Relaxed point defects in TiSn4O10 (P-1)

Each is one defect in a periodic cell, named by the atoms that it adds and removes. Nearby atoms may have rearranged, and its site needn't be the most stable one. Unless it was free, the lattice is the bulk crystal's, which may come from another functional.

One interstitial Mg atom (MgO80Sn32Ti8, atomic moments summing to 1.8 μB), relaxed in r2SCAN:
121
Lattice="9.4578 -5.6792 0.0118 9.4711 5.6783 -0.0092 0.011 2.6029 13.1172" pbc="T T T"
Sn 11.804 -2.843 0.008
Sn 7.113 2.843 -0.004
Sn 9.468 5.661 -0.008
O 7.959 -4.538 0.768
O 3.83 -1.676 0.839
O 8.578 -1.667 0.838
O 13.302 -1.687 0.839
O 3.262 1.161 0.753
O 7.983 1.163 0.764
O 12.727 1.159 0.768
O 8.568 4 0.857
O 6.117 -2.962 1.811
O 6.128 2.714 1.815
O 10.874 2.732 1.815
O 10.891 -2.943 1.872
O 0.905 -0.163 1.864
O 5.629 -0.169 1.867
O 15.083 -0.186 1.862
O 10.354 -0.134 1.857
Ti 4.724 -1.788 2.565
Ti 14.187 -1.805 2.569
Ti 9.463 -1.74 2.596
Sn 2.394 1.053 2.589
Sn 7.109 1.071 2.602
Sn 11.821 1.078 2.605
Sn 16.53 1.05 2.591
Ti 9.492 3.916 2.601
O 8.534 -3.382 3.304
O 3.343 -0.602 3.373
O 8.054 -0.573 3.422
O 12.777 -0.606 3.354
O 3.837 2.307 3.368
O 8.564 2.312 3.37
O 13.297 2.305 3.362
O 8.095 5.121 3.405
O 5.594 -1.851 4.364
O 1.532 0.956 4.439
O 5.608 3.831 4.359
O 10.374 3.805 4.389
O 6.246 1.035 4.467
O 10.959 0.97 4.469
O 15.711 1.001 4.47
O 10.255 -1.851 4.627
Sn 9.383 -3.74 5.061
Sn 7.02 -0.686 5.186
Sn 11.926 -0.697 5.181
Sn 9.454 2.134 5.208
Sn 4.742 2.172 5.223
Sn 14.208 2.164 5.212
Sn 7.093 4.939 5.187
Sn 11.88 4.948 5.188
O 7.894 -2.429 5.978
O 3.862 0.491 6.011
O 13.34 0.493 6.018
O 7.969 3.279 6.033
O 8.584 6.091 6.04
O 12.754 -2.33 6.063
O 8.681 0.34 6.088
O 12.762 3.339 6.055
Mg 9.469 -1.542 6.559
O 10.258 -3.426 7.033
O 6.191 4.933 7.045
O 6.185 -0.755 7.057
O 11.045 -0.657 7.143
O 5.619 2.102 7.097
O 15.071 2.099 7.094
O 10.368 2.181 7.06
O 10.984 4.993 7.067
Sn 7.014 -2.388 7.939
Sn 11.919 -2.399 7.935
Sn 4.74 0.422 7.887
Sn 14.202 0.428 7.9
Sn 7.072 3.323 7.911
Sn 11.859 3.333 7.912
Sn 9.498 6.138 7.891
Sn 9.556 0.654 8.06
O 8.685 -1.235 8.494
O 3.235 1.558 8.641
O 12.7 1.592 8.641
O 17.451 1.623 8.643
O 7.95 1.637 8.67
O 13.345 4.44 8.741
O 8.579 4.467 8.71
O 13.345 -1.235 8.757
O 10.884 -2.514 9.699
O 5.644 0.286 9.741
O 15.113 0.287 9.75
O 6.139 3.195 9.736
O 10.858 3.151 9.695
O 10.388 5.959 9.73
O 10.405 0.296 9.817
O 15.634 3.198 9.757
Ti 9.476 -1.346 10.525
Sn 2.373 1.521 10.508
Sn 7.087 1.54 10.52
Sn 11.881 1.542 10.52
Sn 16.589 1.514 10.507
Ti 4.757 4.38 10.544
Ti 9.46 4.355 10.499
Ti 14.223 4.397 10.543
O 8.048 -0.144 11.248
O 3.852 2.761 11.242
O 8.577 2.756 11.245
O 13.327 2.779 11.25
O 12.822 -0.123 11.31
O 18.056 2.726 11.254
O 8.078 5.538 11.284
O 12.825 5.556 11.284
O 10.384 4.271 12.242
O 10.36 -1.419 12.283
O 15.683 1.434 12.343
O 5.651 4.268 12.271
O 15.108 4.279 12.272
O 10.969 7.108 12.335
O 6.219 1.432 12.356
O 10.98 1.452 12.352
Sn 7.135 -0.243 13.113
Sn 4.746 2.597 13.113
Sn 9.484 2.609 13.108
Sn 14.211 2.598 13.115
Sn 11.84 5.428 13.103

One interstitial Mg atom (MgO80Sn32Ti8, charge +1, atomic moments summing to 0.9 μB), loosely relaxed in r2SCAN:
121
Lattice="9.4578 -5.6792 0.0118 9.4711 5.6783 -0.0092 0.011 2.6029 13.1172" pbc="T T T"
Sn 9.515 -0.009 0.01
O 8.016 -4.496 0.809
O 8.502 -1.64 0.846
O 3.283 1.135 0.769
O 8.042 1.16 0.808
O 12.712 1.166 0.811
O 8.524 4.005 0.849
O 3.824 -1.674 0.886
O 13.157 -1.663 0.999
O 10.778 -3.07 1.747
O 6.146 -2.932 1.834
O 15.121 -0.157 1.815
O 5.651 -0.145 1.849
O 6.147 2.729 1.786
O 10.811 2.724 1.792
O 10.358 5.466 1.836
O 10.476 -0.293 1.903
Ti 9.166 -1.763 2.589
Ti 4.759 -1.728 2.608
Mg 11.824 -1.74 2.603
Ti 14.483 -1.722 2.635
Sn 2.357 0.988 2.574
Sn 7.091 1.098 2.617
Sn 16.556 1.096 2.617
Ti 9.428 3.922 2.596
Sn 11.83 1.207 2.661
O 3.707 2.488 3.337
O 8.519 -3.324 3.429
O 3.378 -0.54 3.426
O 8.043 -0.541 3.433
O 8.531 2.343 3.387
O 13.295 2.411 3.393
O 8.042 5.117 3.387
O 12.873 -0.425 3.483
O 10.5 -1.837 4.245
O 10.371 3.854 4.343
O 5.672 -1.823 4.38
O 1.477 1.015 4.427
O 6.146 1.024 4.429
O 15.633 0.996 4.438
O 5.691 3.824 4.382
O 10.908 1.045 4.468
Sn 9.521 -3.432 5.245
Sn 4.672 2.21 5.216
Sn 9.445 2.233 5.244
Sn 14.215 2.23 5.239
Sn 11.833 5.013 5.215
Sn 7.14 5.06 5.244
Sn 7.063 -0.623 5.27
Sn 11.837 -0.571 5.302
O 3.799 0.55 6.049
O 8.531 0.564 6.046
O 8.58 6.266 6.03
O 12.734 -2.253 6.068
O 8.064 -2.244 6.06
O 13.287 0.589 6.087
O 8.029 3.419 6.071
O 12.759 3.396 6.06
O 10.892 4.901 7.047
O 10.403 -3.598 7.087
O 6.157 -0.774 7.09
O 10.867 -0.778 7.077
O 5.635 2.082 7.055
O 10.387 2.071 7.075
O 15.145 2.08 7.07
O 6.175 4.924 7.058
Sn 7.104 -2.404 7.913
Sn 11.827 -2.39 7.933
Sn 4.728 0.428 7.91
Sn 9.451 0.432 7.908
Sn 14.215 0.438 7.923
Sn 7.072 3.284 7.903
Sn 11.824 3.286 7.908
Sn 9.475 6.099 7.894
O 3.273 1.613 8.676
O 7.987 1.607 8.665
O 12.732 1.607 8.67
O 17.471 1.603 8.678
O 8.55 4.444 8.745
O 8.542 -1.225 8.755
O 13.287 -1.225 8.76
O 13.274 4.458 8.755
O 10.829 -2.541 9.723
O 6.117 3.139 9.719
O 10.832 3.133 9.707
O 15.571 3.146 9.708
O 10.401 5.907 9.731
O 5.653 0.242 9.753
O 10.374 0.234 9.752
O 15.124 0.234 9.75
Ti 9.45 -1.355 10.496
Sn 2.365 1.497 10.503
Sn 7.118 1.502 10.508
Sn 11.824 1.5 10.493
Sn 16.542 1.511 10.511
Ti 4.755 4.321 10.492
Ti 9.471 4.324 10.485
Ti 14.207 4.35 10.5
O 8.081 -0.143 11.306
O 12.848 -0.116 11.298
O 3.811 2.774 11.257
O 8.564 2.761 11.281
O 13.254 2.761 11.258
O 17.988 2.763 11.265
O 8.105 5.56 11.271
O 12.838 5.564 11.308
O 10.364 -1.472 12.23
O 6.195 1.391 12.329
O 10.947 1.381 12.346
O 5.663 4.23 12.259
O 10.394 4.247 12.254
O 15.082 4.207 12.266
O 10.94 7.095 12.332
O 15.62 1.377 12.351
Sn 11.836 -0.342 13.035
Sn 7.066 -0.294 13.086
Sn 14.129 2.547 13.102
Sn 4.75 2.566 13.095
Sn 7.147 5.393 13.055
Sn 11.848 5.432 13.103
Sn 9.452 8.247 13.092

One interstitial Mg atom (MgO160Sn64Ti16, charge +2), relaxed in r2SCAN:
241
Lattice="9.4778 11.3571 -0.0197 14.19 -5.6795 0.0124 0.0023 8.7547 -13.1382" pbc="T T T"
Sn 14.255 8.763 -13.116
O 3.293 9.886 -12.383
O 8.006 9.904 -12.37
O 8.004 15.59 -12.367
O 12.729 15.588 -12.373
O 17.472 15.584 -12.371
O 12.741 4.249 -12.34
O 3.836 7.075 -12.272
O 8.586 7.078 -12.268
O 13.258 7.116 -12.288
O 12.772 9.92 -12.325
O 17.448 9.915 -12.324
O 22.737 12.747 -12.284
O 8.554 12.758 -12.29
O 13.303 12.769 -12.279
O 18.033 12.751 -12.267
O 17.913 7.084 -12.135
O 15.522 5.681 -11.396
O 6.139 5.805 -11.319
O 10.894 5.821 -11.306
O 0.901 8.539 -11.31
O 5.651 8.587 -11.285
O 10.379 8.603 -11.267
O 6.172 11.469 -11.337
O 10.85 11.507 -11.346
O 15.562 11.491 -11.336
O 20.317 11.475 -11.318
O 5.678 14.265 -11.325
O 10.357 14.27 -11.277
O 15.107 14.274 -11.275
O 19.837 14.266 -11.303
O 10.853 17.153 -11.343
O 15.214 8.456 -11.223
Sn 2.372 9.731 -10.574
Ti 9.463 18.344 -10.563
Sn 11.802 4.138 -10.522
Sn 7.105 4.166 -10.508
Ti 4.759 6.977 -10.539
Ti 9.475 7.002 -10.523
Ti 13.886 6.994 -10.54
Mg 16.566 7.01 -10.537
Sn 7.141 9.793 -10.527
Sn 11.796 9.903 -10.516
Sn 21.325 9.877 -10.509
Sn 16.567 9.964 -10.468
Ti 5.056 12.7 -10.525
Ti 9.464 12.692 -10.545
Ti 14.181 12.715 -10.528
Ti 18.953 12.707 -10.523
Sn 11.833 15.528 -10.534
O 3.831 5.423 -9.774
O 8.58 5.428 -9.773
O 17.915 5.561 -9.811
O 8.558 11.097 -9.781
O 13.286 11.112 -9.762
O 22.768 11.109 -9.751
O 8.046 13.862 -9.76
O 12.813 2.528 -9.735
O 13.26 5.434 -9.726
O 3.378 8.189 -9.731
O 8.091 8.177 -9.72
O 12.77 8.219 -9.727
O 17.613 8.323 -9.658
O 18.037 11.159 -9.735
O 12.802 13.877 -9.748
O 17.566 13.887 -9.742
O 15.227 6.92 -8.905
O 0.914 6.932 -8.788
O 5.646 6.915 -8.777
O 10.394 6.928 -8.765
O 5.689 12.573 -8.768
O 10.362 12.608 -8.787
O 15.115 12.608 -8.784
O 19.88 12.616 -8.778
O 6.214 4.094 -8.675
O 10.939 4.093 -8.68
O 15.686 4.087 -8.71
O 6.171 9.766 -8.721
O 10.935 9.78 -8.676
O 15.652 9.797 -8.663
O 20.391 9.754 -8.694
O 10.947 15.455 -8.696
Sn 14.213 -0.383 -7.873
Sn 11.864 2.432 -7.896
Sn 4.732 5.265 -7.904
Sn 9.467 5.277 -7.897
Sn 14.261 5.301 -7.898
Sn 18.875 5.259 -7.923
Sn 2.374 8.076 -7.921
Sn 7.092 8.089 -7.909
Sn 11.807 8.112 -7.868
Sn 9.454 10.957 -7.908
Sn 14.182 10.981 -7.892
Sn 18.97 10.985 -7.888
Sn 7.15 13.798 -7.901
Sn 11.832 13.774 -7.923
Sn 16.588 13.772 -7.922
Sn 16.583 8.179 -7.831
O 12.765 0.793 -7.06
O 3.823 3.596 -7.095
O 8.565 3.609 -7.085
O 13.321 3.636 -7.101
O 3.284 6.446 -7.085
O 8.016 6.455 -7.08
O 12.798 6.487 -7.088
O 17.477 6.487 -7.086
O 3.809 9.286 -7.107
O 8.549 9.285 -7.104
O 13.293 9.29 -7.1
O 18.045 9.334 -7.055
O 8.017 12.139 -7.09
O 12.732 12.138 -7.084
O 17.5 12.141 -7.083
O 8.585 14.986 -7.104
O 6.177 2.301 -6.057
O 10.931 2.322 -6.052
O 15.643 2.302 -6.06
O 10.391 5.157 -6.053
O 15.14 5.159 -6.052
O 19.813 5.153 -6.075
O 6.171 7.981 -6.067
O 15.625 7.98 -6.05
O 20.379 7.991 -6.07
O 10.366 10.824 -6.059
O 10.909 13.662 -6.075
O 15.107 -0.525 -6.025
O 5.634 5.149 -6.047
O 10.908 7.978 -6.041
O 15.113 10.832 -6.05
O 19.879 10.844 -6.047
Sn 14.193 -2.187 -5.212
Sn 7.095 0.675 -5.218
Sn 11.837 0.689 -5.209
Sn 16.557 0.67 -5.214
Sn 4.727 3.479 -5.237
Sn 9.472 3.494 -5.23
Sn 14.211 3.492 -5.236
Sn 18.922 3.484 -5.237
Sn 7.086 6.341 -5.23
Sn 11.842 6.342 -5.227
Sn 21.263 6.338 -5.236
Sn 16.574 6.356 -5.213
Sn 9.45 9.162 -5.237
Sn 14.189 9.177 -5.227
Sn 18.969 9.19 -5.216
Sn 11.811 12.027 -5.234
O 3.256 4.658 -4.463
O 7.991 4.665 -4.458
O 12.743 4.667 -4.46
O 17.461 4.668 -4.461
O 7.972 10.338 -4.482
O 12.714 10.346 -4.472
O 17.478 10.353 -4.468
O 12.73 -1.004 -4.442
O 3.82 1.819 -4.368
O 8.574 1.826 -4.369
O 13.302 1.839 -4.36
O 18.012 1.832 -4.363
O 8.549 7.506 -4.375
O 13.295 7.515 -4.371
O 18.036 7.526 -4.381
O 22.74 7.505 -4.387
O 6.129 0.546 -3.395
O 15.576 0.545 -3.396
O 10.87 0.553 -3.387
O 0.901 3.304 -3.367
O 5.644 3.309 -3.379
O 10.391 3.317 -3.375
O 15.115 3.316 -3.374
O 6.107 6.226 -3.407
O 10.857 6.225 -3.41
O 15.592 6.233 -3.407
O 20.304 6.216 -3.415
O 5.635 8.988 -3.387
O 10.363 8.998 -3.379
O 15.117 9.004 -3.379
O 19.867 8.997 -3.367
O 10.842 11.894 -3.422
Ti 9.449 13.071 -2.662
Sn 11.854 -1.092 -2.604
Ti 4.755 1.72 -2.635
Ti 9.488 1.738 -2.623
Ti 14.202 1.738 -2.614
Ti 18.925 1.74 -2.607
Sn 2.354 4.574 -2.636
Sn 7.086 4.587 -2.625
Sn 11.843 4.585 -2.623
Sn 16.562 4.578 -2.626
Ti 9.469 7.412 -2.624
Ti 14.209 7.423 -2.615
Ti 18.935 7.411 -2.631
Sn 7.092 10.24 -2.643
Sn 11.833 10.252 -2.636
Sn 16.593 10.253 -2.638
O 3.824 0.157 -1.869
O 8.569 0.163 -1.862
O 17.989 0.151 -1.856
O 8.548 5.834 -1.867
O 13.304 5.84 -1.873
O 18.021 5.835 -1.882
O 22.728 5.824 -1.88
O 12.808 -2.746 -1.806
O 13.312 0.157 -1.833
O 3.371 2.95 -1.839
O 12.828 2.943 -1.824
O 17.549 2.946 -1.817
O 8.093 2.953 -1.85
O 8.069 8.607 -1.835
O 12.821 8.623 -1.832
O 17.567 8.616 -1.835
O 0.886 1.603 -0.902
O 5.64 1.647 -0.862
O 19.801 1.624 -0.85
O 10.381 1.655 -0.859
O 15.122 1.654 -0.855
O 10.367 7.332 -0.878
O 15.109 7.343 -0.869
O 19.824 7.309 -0.875
O 6.231 -1.183 -0.777
O 10.943 -1.184 -0.772
O 15.672 -1.212 -0.762
O 6.161 4.467 -0.777
O 10.947 4.501 -0.782
O 15.678 4.51 -0.778
O 20.387 4.485 -0.788
O 10.94 10.173 -0.797
Sn 2.365 2.733 -0.1
Sn 7.14 2.805 -0.059
Sn 11.796 -2.882 -0.025
Sn 4.756 -0.038 -0.021
Sn 9.482 -0.013 -0.005
Sn 18.862 -0.042 -0.007
Sn 11.855 2.827 -0.016
Sn 16.573 2.838 -0.005
Sn 18.913 5.645 -0.026
Sn 9.47 5.666 -0.017
Sn 14.206 5.677 -0.009
Sn 7.084 8.485 -0.028
Sn 11.839 8.503 -0.021
Sn 16.594 8.5 -0.02
Sn 9.444 11.315 -0.043

One interstitial Mg atom (MgO80Sn32Ti8, charge +2), loosely relaxed in HSE06:
121
Lattice="9.4578 -5.6792 0.0118 9.4711 5.6783 -0.0092 0.011 2.6029 13.1172" pbc="T T T"
Sn 9.514 -0.005 0.004
O 8.011 -4.494 0.813
O 3.281 1.133 0.771
O 8.038 1.163 0.81
O 12.71 1.165 0.813
O 3.833 -1.674 0.89
O 8.508 -1.636 0.86
O 8.529 4.005 0.854
O 13.168 -1.666 1.002
O 10.783 -3.073 1.742
O 6.149 -2.936 1.833
O 15.116 -0.174 1.82
O 6.152 2.737 1.791
O 10.815 2.723 1.793
O 10.352 5.459 1.837
O 10.466 -0.299 1.906
O 5.649 -0.153 1.853
Ti 9.153 -1.76 2.588
Ti 4.757 -1.728 2.612
Mg 11.825 -1.739 2.599
Ti 14.498 -1.723 2.639
Sn 2.355 0.985 2.574
Sn 7.092 1.099 2.619
Sn 16.558 1.097 2.619
Ti 9.431 3.921 2.596
Sn 11.835 1.211 2.666
O 3.721 2.492 3.327
O 8.529 -3.307 3.423
O 3.374 -0.542 3.422
O 8.039 -0.549 3.423
O 8.537 2.35 3.378
O 13.306 2.417 3.388
O 8.04 5.119 3.383
O 12.871 -0.425 3.481
O 10.489 -1.83 4.236
O 10.365 3.856 4.335
O 5.67 -1.822 4.37
O 1.479 1.014 4.421
O 6.149 1.02 4.423
O 15.638 0.993 4.43
O 5.688 3.824 4.363
O 10.911 1.044 4.463
Sn 4.673 2.206 5.221
Sn 9.447 2.233 5.247
Sn 14.218 2.232 5.245
Sn 11.83 5.015 5.22
Sn 9.528 -3.43 5.254
Sn 7.06 -0.623 5.278
Sn 11.837 -0.566 5.308
Sn 7.147 5.067 5.251
O 3.8 0.552 6.046
O 8.529 0.567 6.042
O 8.582 6.271 6.03
O 8.063 -2.242 6.058
O 12.735 -2.25 6.063
O 13.29 0.592 6.084
O 8.027 3.422 6.065
O 12.757 3.399 6.056
O 10.404 -3.6 7.089
O 6.156 -0.777 7.092
O 10.87 -0.779 7.079
O 5.635 2.078 7.057
O 10.383 2.066 7.076
O 15.146 2.076 7.071
O 6.177 4.921 7.058
O 10.892 4.898 7.052
Sn 7.104 -2.405 7.912
Sn 11.828 -2.392 7.931
Sn 4.725 0.428 7.907
Sn 9.448 0.431 7.905
Sn 14.214 0.438 7.92
Sn 7.073 3.282 7.899
Sn 11.822 3.283 7.904
Sn 9.475 6.1 7.894
O 3.273 1.615 8.682
O 7.985 1.609 8.671
O 12.733 1.61 8.675
O 17.471 1.606 8.683
O 8.543 -1.226 8.764
O 13.291 -1.227 8.768
O 8.552 4.442 8.754
O 13.276 4.455 8.763
O 10.83 -2.538 9.727
O 6.117 3.141 9.722
O 10.833 3.138 9.71
O 15.57 3.148 9.713
O 10.394 5.903 9.739
O 5.644 0.234 9.761
O 10.366 0.23 9.757
O 15.117 0.229 9.756
Ti 9.45 -1.355 10.493
Sn 2.365 1.499 10.502
Sn 7.118 1.501 10.507
Sn 11.82 1.5 10.489
Sn 16.543 1.512 10.508
Ti 4.758 4.321 10.488
Ti 9.472 4.327 10.48
Ti 14.203 4.349 10.493
O 8.078 -0.143 11.312
O 12.843 -0.117 11.299
O 3.819 2.781 11.258
O 8.566 2.768 11.28
O 13.256 2.764 11.26
O 17.99 2.768 11.267
O 8.102 5.56 11.272
O 12.836 5.563 11.307
O 10.358 -1.475 12.228
O 6.197 1.389 12.33
O 10.946 1.38 12.346
O 15.619 1.377 12.348
O 5.66 4.23 12.257
O 10.389 4.245 12.255
O 15.074 4.205 12.261
O 10.942 7.093 12.332
Sn 11.834 -0.348 13.029
Sn 7.06 -0.299 13.081
Sn 14.126 2.546 13.098
Sn 4.751 2.566 13.096
Sn 7.149 5.395 13.05
Sn 11.849 5.43 13.101
Sn 9.453 8.246 13.089

One interstitial Mg atom (MgO80Sn32Ti8, charge +1, atomic moments summing to 0.9 μB), relaxed in HSE06:
121
Lattice="9.4578 -5.6792 0.0118 9.4711 5.6783 -0.0092 0.011 2.6029 13.1172" pbc="T T T"
Sn 9.523 -0.002 0.005
O 8.032 -4.472 0.807
O 3.289 1.143 0.772
O 8.056 1.154 0.805
O 12.702 1.188 0.809
O 3.83 -1.663 0.885
O 8.511 -1.636 0.856
O 13.135 -1.631 0.937
O 8.538 4.012 0.854
O 10.785 -3.075 1.741
O 6.152 2.684 1.749
O 6.153 -2.913 1.828
O 15.13 -0.1 1.773
O 10.814 2.729 1.801
O 10.366 5.462 1.835
O 10.466 -0.301 1.905
O 5.653 -0.162 1.855
Ti 9.154 -1.764 2.589
Mg 11.836 -1.756 2.599
Ti 4.759 -1.735 2.605
Ti 14.453 -1.745 2.617
Sn 2.369 0.989 2.586
Sn 7.087 1.11 2.615
Sn 16.534 1.079 2.601
Ti 9.424 3.934 2.606
Sn 11.829 1.204 2.661
O 8.514 -3.312 3.414
O 3.369 -0.561 3.422
O 8.044 -0.545 3.42
O 3.686 2.444 3.385
O 8.539 2.354 3.383
O 13.307 2.408 3.387
O 8.065 5.131 3.387
O 12.849 -0.425 3.484
O 10.479 -1.842 4.239
O 10.373 3.849 4.342
O 5.668 -1.827 4.372
O 1.447 0.985 4.419
O 6.161 1.006 4.426
O 15.65 1.003 4.437
O 5.709 3.81 4.443
O 10.902 1.041 4.466
Sn 9.511 -3.45 5.246
Sn 4.69 2.225 5.224
Sn 9.448 2.233 5.25
Sn 14.22 2.221 5.241
Sn 7.121 5.038 5.239
Sn 11.838 5.016 5.222
Sn 7.06 -0.626 5.274
Sn 11.834 -0.577 5.303
O 3.804 0.557 6.05
O 8.531 0.562 6.046
O 8.564 6.257 6.03
O 8.056 -2.25 6.054
O 12.727 -2.248 6.083
O 13.287 0.588 6.086
O 8.052 3.425 6.09
O 12.763 3.398 6.057
O 10.39 -3.603 7.088
O 6.159 -0.78 7.094
O 10.865 -0.776 7.081
O 5.639 2.073 7.072
O 10.389 2.064 7.08
O 15.139 2.079 7.076
O 6.191 4.929 7.084
O 10.898 4.898 7.055
Sn 7.102 -2.407 7.913
Sn 11.82 -2.395 7.927
Sn 4.724 0.426 7.907
Sn 9.447 0.431 7.906
Sn 14.213 0.432 7.918
Sn 7.076 3.282 7.903
Sn 11.827 3.282 7.903
Sn 9.466 6.095 7.887
O 3.266 1.612 8.682
O 7.989 1.61 8.676
O 12.736 1.611 8.678
O 17.468 1.605 8.685
O 8.543 -1.229 8.763
O 13.288 -1.231 8.767
O 8.555 4.44 8.76
O 13.279 4.454 8.759
O 10.831 -2.537 9.725
O 6.119 3.141 9.722
O 10.841 3.142 9.71
O 15.572 3.149 9.712
O 10.39 5.909 9.734
O 5.644 0.238 9.76
O 10.369 0.231 9.751
O 15.116 0.23 9.757
Ti 9.454 -1.351 10.497
Sn 2.364 1.499 10.503
Sn 7.116 1.503 10.508
Sn 11.825 1.504 10.493
Sn 16.545 1.511 10.512
Ti 4.754 4.321 10.488
Ti 9.474 4.331 10.487
Ti 14.202 4.347 10.501
O 8.083 -0.136 11.31
O 12.832 -0.126 11.28
O 3.822 2.775 11.257
O 8.569 2.77 11.274
O 13.265 2.77 11.261
O 17.999 2.77 11.262
O 8.105 5.557 11.277
O 12.829 5.561 11.304
O 10.368 -1.469 12.225
O 5.663 4.229 12.24
O 15.079 4.227 12.247
O 10.392 4.25 12.25
O 6.203 1.4 12.332
O 10.919 1.372 12.323
O 15.63 1.38 12.337
O 10.938 7.097 12.329
Sn 11.844 -0.33 13.032
Sn 7.066 -0.289 13.083
Sn 4.757 2.58 13.102
Sn 14.142 2.563 13.115
Sn 7.145 5.4 13.064
Sn 11.844 5.44 13.107
Sn 9.456 8.256 13.094

One interstitial Mg atom (MgO80Sn32Ti8, atomic moments summing to 1.8 μB), loosely relaxed in HSE06:
121
Lattice="9.4578 -5.6792 0.0118 9.4711 5.6783 -0.0092 0.011 2.6029 13.1172" pbc="T T T"
Sn 11.789 -2.852 0.011
Sn 7.11 2.842 -0.001
Sn 9.47 5.672 -0.01
O 7.954 -4.538 0.775
O 3.832 -1.676 0.848
O 13.301 -1.684 0.849
O 8.567 -1.647 0.797
O 3.289 1.165 0.761
O 7.979 1.171 0.76
O 12.744 1.175 0.768
O 8.573 4.001 0.869
O 6.114 -2.963 1.808
O 10.367 -0.098 1.819
O 6.122 2.709 1.818
O 10.876 2.744 1.812
O 10.907 -2.96 1.874
O 5.631 -0.182 1.868
O 15.081 -0.196 1.865
O 10.373 5.494 1.862
Ti 4.73 -1.794 2.558
Ti 14.179 -1.806 2.564
Ti 9.468 -1.745 2.61
Sn 16.537 1.048 2.591
Sn 2.401 1.053 2.578
Sn 7.114 1.064 2.598
Sn 11.815 1.074 2.595
Ti 9.493 3.916 2.591
O 8.527 -3.422 3.336
O 3.351 -0.597 3.369
O 8.046 -0.556 3.432
O 12.78 -0.604 3.36
O 3.84 2.32 3.368
O 8.571 2.323 3.358
O 13.295 2.313 3.352
O 8.088 5.096 3.398
O 5.61 3.83 4.349
O 5.59 -1.856 4.353
O 1.536 0.943 4.428
O 10.377 3.806 4.37
O 6.233 1.031 4.46
O 10.96 0.969 4.46
O 15.689 0.977 4.456
O 10.267 -1.862 4.668
Sn 9.399 -3.74 5.068
Sn 7.019 -0.689 5.179
Sn 11.925 -0.696 5.186
Sn 9.457 2.135 5.199
Sn 4.744 2.177 5.221
Sn 14.206 2.161 5.204
Sn 7.095 4.937 5.182
Sn 11.887 4.948 5.183
O 7.887 -2.422 5.98
O 3.855 0.502 6.016
O 13.334 0.504 6.027
O 7.975 3.286 6.037
O 8.583 6.095 6.044
O 12.772 -2.321 6.076
O 8.675 0.365 6.085
O 12.762 3.346 6.055
Mg 9.47 -1.542 6.56
O 10.264 -3.451 7.036
O 6.167 -0.765 7.044
O 6.19 4.926 7.045
O 11.052 -0.664 7.141
O 5.626 2.091 7.093
O 15.076 2.088 7.085
O 10.369 2.177 7.055
O 10.977 4.986 7.063
Sn 7.014 -2.39 7.935
Sn 11.92 -2.397 7.942
Sn 4.737 0.416 7.888
Sn 14.204 0.431 7.908
Sn 7.066 3.324 7.917
Sn 11.857 3.334 7.917
Sn 9.495 6.137 7.901
Sn 9.541 0.655 8.053
O 8.672 -1.223 8.452
O 3.248 1.562 8.649
O 7.945 1.65 8.682
O 12.721 1.615 8.656
O 17.45 1.624 8.651
O 8.576 4.466 8.73
O 13.349 -1.23 8.768
O 13.342 4.441 8.751
O 10.893 -2.53 9.689
O 5.641 0.273 9.741
O 6.13 3.19 9.74
O 10.865 3.176 9.702
O 10.381 5.948 9.741
O 10.412 0.336 9.785
O 15.116 0.278 9.759
O 15.631 3.197 9.751
Ti 9.471 -1.341 10.511
Sn 2.367 1.528 10.511
Sn 7.081 1.54 10.531
Sn 11.874 1.544 10.521
Sn 16.596 1.518 10.516
Ti 9.459 4.355 10.508
Ti 14.232 4.398 10.548
Ti 4.751 4.386 10.551
O 8.033 -0.127 11.247
O 3.85 2.775 11.242
O 8.58 2.777 11.237
O 13.33 2.788 11.247
O 12.825 -0.123 11.313
O 18.043 2.69 11.292
O 8.077 5.527 11.287
O 12.831 5.562 11.282
O 10.38 4.271 12.231
O 10.372 -1.44 12.324
O 6.192 1.428 12.348
O 15.666 1.417 12.343
O 10.985 1.451 12.346
O 5.649 4.269 12.262
O 15.109 4.276 12.263
O 10.973 7.1 12.339
Sn 7.15 -0.234 13.109
Sn 4.746 2.598 13.113
Sn 9.482 2.599 13.11
Sn 14.211 2.598 13.115
Sn 11.843 5.429 13.101
